Relaxed structures from a DFT study of a free-standing (111) film of 5 cation layers cut from rhombohedral (R3) HfO2; indexed on a 5.1 × 5.1 × 5.1 Å cell, at +1.5% biaxial strain, bare, faces named by its polarization as cut

They can include metastable forms, forms that only their symmetry keeps from distorting, and reference structures, such as a clean host or a free molecule. Many lattices were held, and may come from another functional. Learned potentials proposed many of the starting structures, and made any amorphous part.

A bulk crystal (HfO2), relaxed in r2SCAN+rVV10 with the lattice of the film's plane held:
{"group": "R3", "cell": {"a": 7.239, "c": 8.92}, "sites": [["Hf", "3a", 0, 0, 0.0226], ["Hf", "9b", 0.0062, 0.4758, 0.0051], ["O", "3a", 0, 0, 0.2544], ["O", "3a", 0, 0, 0.6617], ["O", "9b", 0.1398, 0.7963, 0.0966], ["O", "9b", 0.1491, 0.4003, 0.5644]]}

A film (20 Hf and 40 O atoms), relaxed in r2SCAN+rVV10:
60
Lattice="7.2389 0 0 3.6194 6.2691 0 0 0 28" pbc="T T F"
O 2.138 1.948 6.997
O 5.087 0.859 7.265
O 3.85 4.173 7.417
O 7.505 4.441 7.476
Hf 9.424 5.402 7.955
O 0.401 0.279 8.142
Hf 3.779 2.135 8.09
Hf 7.784 2.372 8.108
Hf 5.565 5.084 8.218
O 5.79 3.048 8.746
O 3.107 0.315 9.103
O 2.01 3.36 9.111
O 9.341 5.959 9.896
O 4.968 4.933 10.226
O 7.463 1.919 10.322
O 3.905 2.309 10.43
Hf 3.942 0.112 10.938
Hf 5.789 3.083 10.868
Hf 1.965 2.97 11.1
O 7.519 4.342 11.084
Hf 3.739 6.258 11.148
O 2.091 0.89 11.699
O 5.573 1.137 11.934
O 2.992 4.46 12.061
O 5.621 3.8 12.871
O 8.487 2.787 13.193
O 0.21 0.143 13.319
O 7.38 6.003 13.263
Hf 2.109 0.956 13.82
O 3.783 2.188 13.846
Hf 3.865 4.24 13.92
Hf 5.484 0.82 13.959
Hf 7.261 4.074 14.07
O 9.249 5.064 14.783
O 5.472 5.36 14.896
O 6.606 2.201 14.975
O 1.916 1.576 15.91
O 4.735 0.862 15.982
O 3.924 3.712 16.038
O 7.261 4.161 16.243
Hf 7.431 2.087 16.862
Hf 5.313 4.914 16.882
Hf 8.875 5.394 16.873
O 10.783 6.244 16.993
Hf 3.538 2.025 17.086
O 9.156 3.41 17.697
O 6.936 6.174 17.705
O 5.516 2.882 17.873
O 7.831 1.716 18.945
O 5.055 5.176 18.982
O 8.988 5.498 19.164
O 3.445 1.955 19.257
Hf 8.997 3.415 19.686
Hf 6.797 6.084 19.735
Hf 5.158 3.116 19.911
Hf 7.213 0.136 20.079
O 7.086 4.077 20.299
O 3.453 4.121 20.661
O 5.804 1.437 20.764
O 1.743 0.418 21.003

A film (20 Hf and 40 O atoms), relaxed in r2SCAN+rVV10:
60
Lattice="7.2389 0 0 3.6194 6.2691 0 0 0 27.8" pbc="T T F"
O 2.101 1.946 6.989
O 5.056 0.863 7.265
O 3.807 4.174 7.419
O 7.47 4.441 7.464
Hf 9.383 5.402 7.956
O 0.364 0.279 8.135
Hf 3.741 2.135 8.087
Hf 7.743 2.368 8.096
Hf 5.528 5.085 8.211
O 5.753 3.053 8.738
O 3.079 0.31 9.092
O 1.965 3.35 9.107
O 9.308 5.953 9.901
O 4.944 4.941 10.223
O 7.41 1.912 10.323
O 3.872 2.301 10.42
Hf 3.895 0.107 10.934
Hf 5.744 3.078 10.864
Hf 1.915 2.965 11.095
O 7.489 4.34 11.089
Hf 3.701 6.255 11.153
O 2.055 0.899 11.688
O 5.514 1.114 11.96
O 3 4.427 12.041
O 5.582 3.786 12.847
O 8.443 2.771 13.184
O 0.175 0.141 13.33
O 7.295 6.013 13.28
Hf 2.04 0.939 13.828
Hf 3.828 4.209 13.901
Hf 5.42 0.799 13.991
O 3.776 2.174 13.992
Hf 7.212 4.077 14.076
O 9.216 5.024 14.608
O 5.399 5.248 14.923
O 6.502 2.238 14.989
O 1.873 1.635 15.799
O 4.705 0.606 16.089
O 3.591 3.841 16.204
O 7.308 4.234 16.266
Hf 9.172 5.052 16.74
Hf 7.365 2.043 16.844
O 0.057 0.004 16.943
Hf 3.508 1.91 17.013
Hf 5.318 4.915 16.956
O 5.5 2.847 17.565
O 2.793 0.088 17.936
O 8.931 3.115 17.867
O 8.939 5.733 18.681
O 7.152 1.721 19.078
O 4.641 4.713 19.051
O 3.591 2.108 19.168
Hf 5.508 2.826 19.63
Hf 7.184 6.26 19.827
Hf 1.662 2.803 19.875
Hf 10.538 5.97 19.921
O 7.083 4.126 20.191
O 1.782 0.815 20.595
O 5.245 0.977 20.72
O 2.641 4.29 20.811
